Relaxed structures from a DFT study of the gas-phase oxidative addition Rh(CH2CHCH2)(CO)2 + HCl → RhH(CH2CHCH2)Cl(CO)2

They can include metastable forms and fragments. Learned potentials proposed many of the starting structures.

A free molecule (5 C, 1 Cl, 6 H, 2 O and 1 Rh atoms, singlet), relaxed in ωB97X-D3(BJ):
15
pbc="F F F"
Rh 0.063 0.44 0.416
C 0.911 -0.498 -1.359
H 0.403 0.078 -2.137
H 1.994 -0.611 -1.457
C 0.203 -1.467 -0.612
H 0.767 -2.234 -0.072
C -1.148 -1.241 -0.262
H -1.614 -1.912 0.464
H -1.817 -0.721 -0.953
C -1.126 0.94 1.866
O -1.851 1.229 2.685
C 1.395 1.847 0.525
O 2.166 2.674 0.549
Cl -1.246 1.863 -1.077
H 0.899 -0.389 1.425
